Relaxed structures from a DFT study of one Zr atom on free-standing pristine monolayer 1H-MoTe2

They can include metastable forms and reference structures, such as a clean host or a free molecule. Learned potentials proposed many of the starting structures, and made any amorphous part.

A slab (Mo21Te42Zr, net moment 2 μB), relaxed in r2SCAN+rVV10:
64
Lattice="15.928 3.0653 0 -10.6187 12.2614 0 0 0 18" pbc="T T F"
Te 5.316 1.03 6.326
Te 3.538 4.094 6.318
Te 7.069 4.093 6.311
Te 10.605 4.09 6.315
Te -1.778 7.15 6.325
Te 1.767 7.143 6.332
Te -5.314 7.158 6.322
Te 5.3 7.152 6.329
Te 8.838 7.161 6.319
Te 12.368 7.168 6.298
Te -7.085 10.224 6.337
Te -3.543 10.225 6.319
Te 0 10.204 6.332
Te 3.544 10.227 6.333
Te 7.067 10.229 6.323
Te -1.754 13.284 6.322
Te 1.782 13.284 6.332
Te 5.311 13.296 6.344
Te 1.779 1.025 6.382
Te -0.01 4.043 6.437
Te 14.167 4.111 6.421
Mo 10.63 2.046 8.125
Mo 3.582 2.084 8.133
Mo 7.097 2.052 8.111
Mo -1.867 5.132 8.135
Mo 1.834 5.126 8.147
Mo 5.302 5.099 8.124
Mo 8.831 5.107 8.109
Mo 12.305 5.179 8.12
Mo -3.541 8.189 8.117
Mo -0.005 8.157 8.132
Mo 3.532 8.183 8.123
Mo 7.071 8.184 8.115
Mo 10.617 8.174 8.117
Mo -5.303 11.243 8.127
Mo -1.772 11.238 8.117
Mo 1.763 11.237 8.125
Mo 8.845 11.234 8.118
Mo 5.312 11.254 8.136
Mo 0.056 1.976 8.233
Mo -8.845 11.213 8.158
Mo 3.538 14.259 8.159
Te 7.08 4.09 9.915
Te 10.577 4.093 9.92
Te 14.032 4.059 9.93
Te -0.016 4.162 9.929
Te -5.313 7.155 9.91
Te -1.794 7.173 9.93
Te 1.781 7.174 9.935
Te 5.309 7.156 9.909
Te 8.835 7.156 9.904
Te -7.05 10.188 9.928
Te -3.536 10.224 9.92
Te -0.009 10.21 9.916
Te 3.537 10.22 9.922
Te 7.08 10.215 9.92
Te -5.265 13.29 9.916
Te -1.763 13.284 9.91
Te 1.746 13.255 9.937
Te 1.936 0.95 10.017
Te 3.566 4.097 9.958
Te 12.341 7.173 9.958
Te 5.312 13.273 9.96
Zr -0.013 1.981 11.702

A slab (Mo21Te42Zr, net moment 2 μB), relaxed in r2SCAN+rVV10:
64
Lattice="15.928 3.0653 0 -10.6187 12.2614 0 0 0 18" pbc="T T F"
Te 10.557 4.05 6.543
Te -3.557 4.184 6.541
Te 3.498 4.067 6.615
Te 7.046 4.066 6.559
Te 1.744 7.117 6.622
Te 5.286 7.14 6.574
Te 8.851 7.15 6.568
Te -5.316 7.211 6.599
Te -1.767 7.171 6.62
Te -3.527 10.237 6.625
Te 0.033 10.229 6.641
Te 3.534 10.215 6.626
Te 7.098 10.212 6.597
Te -5.291 13.27 6.614
Te -1.743 13.268 6.597
Te 1.791 0.981 6.736
Te -7.106 10.255 6.698
Te 5.361 13.276 6.745
Te -0.044 3.985 6.765
Te 14.13 4.106 6.849
Te 1.862 13.344 6.756
Mo 7.108 2.037 8.387
Mo 3.625 2.059 8.439
Mo 10.563 2.064 8.43
Mo 1.768 5.107 8.449
Mo 5.295 5.097 8.372
Mo 8.806 5.084 8.351
Mo -1.853 5.165 8.441
Mo 12.086 5.303 8.374
Mo 3.528 8.15 8.397
Mo 7.078 8.148 8.36
Mo -7.075 8.177 8.429
Mo -3.532 8.199 8.414
Mo -0.002 8.171 8.426
Mo 10.609 8.225 8.369
Mo 5.34 11.132 8.433
Mo -5.281 11.246 8.445
Mo -1.752 11.251 8.421
Mo 1.789 11.225 8.459
Mo 0.13 1.942 8.618
Mo -8.817 11.23 8.585
Mo 3.689 14.246 8.617
Te 13.843 4.275 10.087
Te 8.842 7.134 10.139
Te -0.042 4.126 10.248
Te 3.577 4.135 10.219
Te 7.061 4.094 10.168
Te 10.479 4.099 10.226
Te -3.632 4.206 10.249
Te 5.319 7.132 10.166
Te -5.302 7.161 10.203
Te -1.779 7.191 10.234
Te 1.769 7.151 10.223
Te 3.53 10.137 10.23
Te 7.135 10.109 10.207
Te -3.504 10.221 10.225
Te 0.003 10.212 10.229
Te -5.202 13.293 10.225
Te -1.777 13.281 10.225
Te -6.989 10.173 10.277
Te 1.732 13.288 10.256
Te 2.071 1.089 10.396
Te 5.407 12.975 10.376
Zr 15.776 3.135 11.459

A slab (Mo21Te42Zr, net moment 2 μB), relaxed in r2SCAN+rVV10:
64
Lattice="15.928 3.0653 0 -10.6187 12.2614 0 0 0 18" pbc="T T F"
Te 12.318 7.114 6.538
Te -1.789 7.243 6.546
Te 7.093 4.071 6.613
Te 10.64 4.07 6.602
Te -5.312 7.147 6.57
Te 5.263 7.132 6.617
Te 8.809 7.129 6.561
Te -7.067 10.209 6.598
Te -0.001 10.233 6.623
Te 3.509 10.18 6.625
Te 7.05 10.204 6.575
Te -3.55 10.272 6.599
Te -1.761 13.298 6.626
Te 1.798 13.291 6.642
Te 5.298 13.278 6.628
Te 1.816 1.011 6.742
Te 5.279 1.054 6.702
Te 3.557 4.043 6.737
Te 14.244 4.147 6.76
Te 1.723 7.048 6.765
Te -0.034 4.103 6.851
Mo 7.106 2.048 8.445
Mo 10.631 2.05 8.422
Mo 5.392 5.122 8.44
Mo 8.869 5.099 8.388
Mo 12.327 5.136 8.43
Mo -2.083 5.292 8.375
Mo 10.571 8.146 8.352
Mo -3.554 8.222 8.37
Mo -0.083 8.226 8.443
Mo 7.06 8.163 8.373
Mo -8.824 11.132 8.435
Mo -5.31 11.235 8.43
Mo 1.764 11.234 8.428
Mo 5.293 11.212 8.399
Mo 8.843 11.211 8.362
Mo -1.767 11.26 8.415
Mo 3.533 8.17 8.451
Mo 3.552 14.287 8.461
Mo 0.147 1.981 8.617
Mo 3.563 2.03 8.584
Mo 1.896 5.007 8.619
Te -0.321 4.27 10.082
Te -5.321 7.131 10.14
Te 7.181 4.093 10.227
Te 10.606 4.083 10.223
Te 5.343 7.198 10.22
Te 8.825 7.157 10.169
Te 12.242 7.163 10.232
Te -1.866 7.265 10.247
Te -7.029 10.107 10.208
Te -3.537 10.222 10.205
Te 3.534 10.214 10.226
Te 7.085 10.196 10.169
Te -0.014 10.253 10.235
Te 5.295 13.201 10.231
Te -1.739 13.282 10.227
Te 1.767 13.275 10.232
Te 14.115 4.092 10.255
Te 1.725 7.189 10.253
Te -5.224 13.235 10.275
Te 1.863 0.714 10.383
Te 3.838 4.149 10.396
Zr 1.611 3.139 11.462

A slab (Mo21Te42Zr, net moment 2 μB), relaxed in r2SCAN+rVV10:
64
Lattice="15.928 3.0653 0 -10.6187 12.2614 0 0 0 18" pbc="T T F"
Te 5.3 1.048 6.339
Te -3.543 4.12 6.322
Te -0.012 4.128 6.318
Te 3.536 4.11 6.33
Te 7.066 4.109 6.336
Te 10.606 4.119 6.327
Te 14.133 4.128 6.298
Te -5.31 7.183 6.334
Te -1.773 7.196 6.317
Te 1.769 7.174 6.335
Te 5.311 7.19 6.334
Te 8.838 7.184 6.319
Te -3.538 10.259 6.34
Te 0.015 10.255 6.332
Te 3.551 10.254 6.331
Te 7.079 10.25 6.333
Te -1.783 13.317 6.322
Te 1.759 13.318 6.325
Te 1.75 1.024 6.431
Te -7.067 10.241 6.371
Te 5.335 13.347 6.437
Mo -0.111 2.115 8.128
Mo 7.07 2.059 8.135
Mo 10.6 2.066 8.12
Mo 1.765 5.123 8.131
Mo 5.297 5.146 8.126
Mo 8.838 5.146 8.119
Mo 12.387 5.139 8.119
Mo -1.771 5.162 8.116
Mo -3.53 8.207 8.13
Mo -0.006 8.204 8.121
Mo 3.533 8.208 8.126
Mo 7.087 8.212 8.132
Mo 10.614 8.193 8.114
Mo 8.845 11.233 8.143
Mo -1.754 11.281 8.123
Mo 1.787 11.276 8.133
Mo 3.456 14.409 8.132
Mo 3.587 2.101 8.154
Mo -8.751 11.226 8.232
Mo 5.32 11.211 8.152
Mo -5.285 11.287 8.154
Te 1.734 1.152 9.907
Te -3.543 4.122 9.908
Te -0.028 4.148 9.93
Te 3.547 4.147 9.941
Te 7.075 4.121 9.915
Te 10.604 4.121 9.907
Te -5.285 7.149 9.921
Te -1.767 7.189 9.925
Te 1.762 7.179 9.915
Te 5.309 7.187 9.921
Te 8.851 7.177 9.921
Te -3.495 10.248 9.926
Te 0.011 10.249 9.917
Te 3.527 10.227 9.94
Te -1.771 13.315 9.929
Te 1.734 13.32 9.931
Te 5.223 13.296 9.915
Te 5.321 1.057 9.961
Te 14.112 4.144 9.961
Te -6.92 10.149 10.04
Te 7.086 10.227 9.957
Zr -8.841 11.296 11.702

A slab (Mo21Te42Zr, net moment 2 μB), relaxed in r2SCAN+rVV10:
64
Lattice="15.928 3.0653 0 -10.6187 12.2614 0 0 0 18" pbc="T T F"
Te 4.992 13.121 6.949
Te 3.511 4.287 7.072
Te -3.405 10.12 7.069
Te 5.302 1.045 7.221
Te 1.721 1.116 7.222
Te 14.087 4.04 7.209
Te -0.033 4.091 7.205
Te 7.037 4.116 7.206
Te 10.556 4.082 7.209
Te -5.312 7.128 7.216
Te -1.791 7.11 7.193
Te 12.365 7.121 7.201
Te 1.698 7.166 7.191
Te 5.287 7.189 7.205
Te 8.823 7.168 7.206
Te -7.029 10.156 7.221
Te -0.018 10.206 7.2
Te 3.457 10.157 7.193
Te 7.009 10.226 7.203
Te -1.826 13.263 7.192
Te 1.649 13.265 7.195
Mo -0.126 2.067 9
Mo 7.085 2.075 9
Mo 3.506 2.501 9
Mo -1.796 5.095 9
Mo 1.756 5.143 9
Mo 8.795 5.129 9
Mo 12.34 5.08 9
Mo 5.257 5.15 9
Mo 3.468 8.141 9
Mo -3.51 8.175 9
Mo -0.058 8.166 9
Mo 7.049 8.203 9
Mo 10.618 8.151 9
Zr -9.367 10.951 9
Mo -4.945 11.015 9
Mo 8.807 11.147 9
Mo -1.795 11.21 9
Mo 1.726 11.225 9
Mo 5.192 11.179 9
Mo -7.114 12.26 9
Mo -0.099 14.282 9
Mo 3.403 14.251 9
Te 5.302 1.045 10.779
Te 1.721 1.116 10.778
Te 14.087 4.04 10.791
Te -0.033 4.091 10.795
Te 7.037 4.116 10.794
Te 10.556 4.082 10.791
Te -5.312 7.128 10.784
Te -1.791 7.11 10.807
Te 12.365 7.121 10.799
Te 1.698 7.166 10.809
Te 5.287 7.189 10.795
Te 8.823 7.168 10.794
Te -7.029 10.156 10.779
Te -0.018 10.206 10.801
Te 3.457 10.157 10.807
Te 7.009 10.226 10.797
Te -1.826 13.263 10.808
Te 1.649 13.265 10.805
Te 3.511 4.287 10.928
Te -3.405 10.12 10.93
Te 4.993 13.121 11.051
